Relaxed surfaces of MoSe2 (P31m)

Miller indices refer to the conventional cell with roughly a = 5.8 Å, c = 6.3 Å. A slab's termination, or an adsorbate's site, needn't be the most stable one. Unless it was free, the lattice is the bulk crystal's, which may come from another functional.

A (0001) slab (9 Mo and 18 Se atoms), relaxed in r2SCAN+rVV10 with the first 9 atoms held:
27
Lattice="5.9347 0 0 -2.9674 5.1396 0 0 0 30.5173" pbc="T T F"
Se 3.885 0 13.534
Se 1.025 1.775 13.534
Se -1.942 3.364 13.534
Mo 1.646 0 15.139
Mo -0.823 1.425 15.139
Mo 2.144 3.714 15.139
Se 2.967 1.713 16.622
Se 0 3.426 16.622
Se 0 0 16.983
Se 3.892 0 7.273
Se 1.021 1.769 7.273
Se -1.946 3.371 7.273
Mo 1.656 0 8.89
Mo -0.828 1.434 8.89
Mo 2.139 3.705 8.89
Se 2.967 1.713 10.368
Se 0 3.426 10.368
Se 0 0 10.73
Se 3.884 0 19.8
Se 1.025 1.776 19.8
Se -1.942 3.364 19.8
Mo 1.647 0 21.404
Mo -0.823 1.426 21.404
Mo 2.144 3.714 21.404
Se 2.967 1.713 22.902
Se 0 3.426 22.902
Se 0 0 23.25

A (10-10) slab (9 Mo and 18 Se atoms), relaxed in r2SCAN+rVV10 with the first 9 atoms held:
27
Lattice="5.9347 0 0 0 6.2441 0 0 0 28.4098" pbc="T T F"
Se 1.025 4.639 12.43
Se 2.967 1.482 12.492
Mo 5.112 -0.001 12.78
Mo 1.646 -0.001 14.205
Se 0 1.844 14.205
Se 3.885 4.639 14.205
Mo 5.112 -0.001 15.63
Se 2.967 1.482 15.918
Se 1.025 4.639 15.98
Se 0.141 1.243 6.968
Se 3.775 5.026 7.022
Mo 1.955 0.068 7.873
Se 3.015 1.85 9.114
Se 0.858 4.595 9.115
Mo 4.6 6.165 9.114
Mo 2.243 6.224 10.566
Se 0.009 1.42 10.734
Se 4.022 4.541 10.836
Se 4.022 4.541 17.574
Se 0.009 1.42 17.676
Mo 2.243 6.224 17.844
Se 3.015 1.85 19.295
Se 0.858 4.595 19.295
Mo 4.6 6.165 19.296
Mo 1.955 0.068 20.537
Se 0.141 1.243 21.442
Se 3.775 5.026 21.388

A (10-13) slab (18 Mo and 36 Se atoms), relaxed in r2SCAN+rVV10 with the first 24 atoms held:
54
Lattice="5.9347 0 0 2.9674 16.6352 0 0 0 28.3975" pbc="T T F"
Se 3.885 4.085 11.815
Mo 2.144 8.13 11.908
Se 5.935 11.596 12.105
Se 1.025 2.439 12.481
Mo 5.112 6.008 12.767
Se 3.992 0.967 13.078
Se 2.967 10.143 13.082
Mo 1.646 4.687 13.302
Se 5.935 8.42 13.391
Se 3.885 15.956 13.744
Mo 5.112 3.366 13.837
Se 2.967 6.832 14.034
Se 6.96 14.311 14.41
Mo 2.144 1.245 14.696
Se 5.935 5.38 15.012
Se 3.992 12.838 15.007
Mo 7.58 16.559 15.231
Se 2.967 3.656 15.32
Se 6.852 11.193 15.673
Mo 5.112 15.238 15.766
Se 5.935 2.068 15.963
Se 3.992 9.547 16.339
Mo 8.079 13.116 16.626
Se 2.967 0.616 16.941
Se 3.836 13.39 7.749
Se 6.868 15.619 7.704
Se 6.891 11.969 8.73
Mo 4.974 15.143 8.972
Se 3.929 10.364 9.073
Mo 8.125 13.87 9.602
Se 3.206 16.44 9.735
Se 6.844 8.969 9.959
Mo 4.634 12.626 10.052
Se 4.018 7.254 10.564
Mo 2.24 10.984 10.825
Se 6.049 14.608 11.049
Se 1.027 5.737 11.138
Mo 4.6 9.569 11.333
Se 2.984 13.222 11.804
Se 7.016 8.059 16.821
Mo 4.624 11.714 17.2
Se 2.966 15.527 17.261
Se 3.894 6.605 17.585
Mo 2.05 10.472 17.713
Se 5.928 13.941 17.867
Mo 5.325 8.609 18.505
Se 6.763 4.769 18.754
Se 2.966 12.479 18.865
Mo 1.69 7.146 19
Se 5.958 10.915 19.29
Mo 4.994 6.092 19.631
Se 3.048 9.153 19.783
Se 6.063 7.926 20.793
Se 3.17 5.564 20.99

A (10-12) slab (30 Mo and 60 Se atoms), relaxed in r2SCAN+rVV10 with the first 32 atoms held:
90
Lattice="11.8695 0 0 0 12.0271 0 0 0 28.2012" pbc="T T F"
Se 1.025 7.167 11.705
Se 6.96 7.167 11.705
Mo 2.144 9.658 12.07
Mo 8.079 9.658 12.07
Se 3.885 5.65 12.627
Se 9.82 5.65 12.627
Se 2.967 11.833 12.906
Se 8.902 11.833 12.906
Mo 5.112 7.701 13.258
Mo 11.047 7.701 13.258
Se 1.025 4.133 13.548
Se 6.96 4.133 13.548
Se 0 10.182 13.487
Se 5.935 10.182 13.487
Mo 1.646 6.483 13.998
Mo 7.58 6.483 13.998
Se 3.992 2.775 14.373
Se 9.927 2.775 14.373
Se 2.967 8.717 14.376
Se 8.902 8.717 14.376
Mo 5.112 5.265 14.738
Mo 11.047 5.265 14.738
Se 0.917 1.257 15.295
Se 6.852 1.257 15.295
Se 0 7.441 15.574
Se 5.935 7.441 15.574
Mo 2.144 3.309 15.927
Mo 8.079 3.309 15.927
Se 2.967 5.789 16.155
Se 8.902 5.789 16.155
Se 3.992 11.767 16.217
Se 9.927 11.767 16.217
Se 0.935 4.332 6.75
Se 6.87 4.332 6.75
Se 3.833 2.146 7.131
Se 9.768 2.146 7.131
Mo 4.973 4.062 8.077
Mo 10.908 4.062 8.077
Se 0.956 0.874 8.312
Se 6.891 0.874 8.312
Se 3.205 5.46 8.625
Se 9.14 5.46 8.625
Mo 2.178 2.89 8.885
Mo 8.113 2.89 8.885
Se 3.93 11.38 8.901
Se 9.864 11.38 8.901
Mo 4.638 1.74 9.521
Mo 10.573 1.74 9.521
Se 0.904 10.141 10.007
Se 6.838 10.141 10.007
Se 0.114 3.848 10.212
Se 6.049 3.848 10.212
Mo 2.244 0.245 10.533
Mo 8.179 0.245 10.533
Se 4.001 8.543 10.879
Se 9.936 8.543 10.879
Se 2.986 2.604 11.157
Se 8.921 2.604 11.157
Mo 4.587 10.94 11.265
Mo 10.521 10.94 11.265
Se 0.008 0.992 11.703
Se 5.943 0.992 11.703
Mo 4.623 2.019 16.718
Mo 10.558 2.019 16.718
Se 1.08 10.377 16.931
Se 7.015 10.377 16.931
Se 5.928 4.328 17.022
Se 11.863 4.328 17.022
Mo 2.053 0.876 17.425
Mo 7.988 0.876 17.425
Se 3.892 9.065 17.919
Se 9.826 9.065 17.919
Se 2.966 3.043 18.241
Se 8.901 3.043 18.241
Mo 5.324 11.19 18.506
Mo 11.259 11.19 18.506
Se 0.023 1.567 18.909
Se 5.958 1.567 18.909
Mo 1.686 9.825 19.229
Mo 7.621 9.825 19.229
Se 0.825 7.442 19.375
Se 6.76 7.442 19.375
Se 3.047 11.932 19.68
Se 8.981 11.932 19.68
Mo 4.989 8.889 20.021
Mo 10.924 8.889 20.021
Se 0.126 10.885 20.874
Se 6.061 10.885 20.874
Se 3.168 8.584 21.449
Se 9.103 8.584 21.449
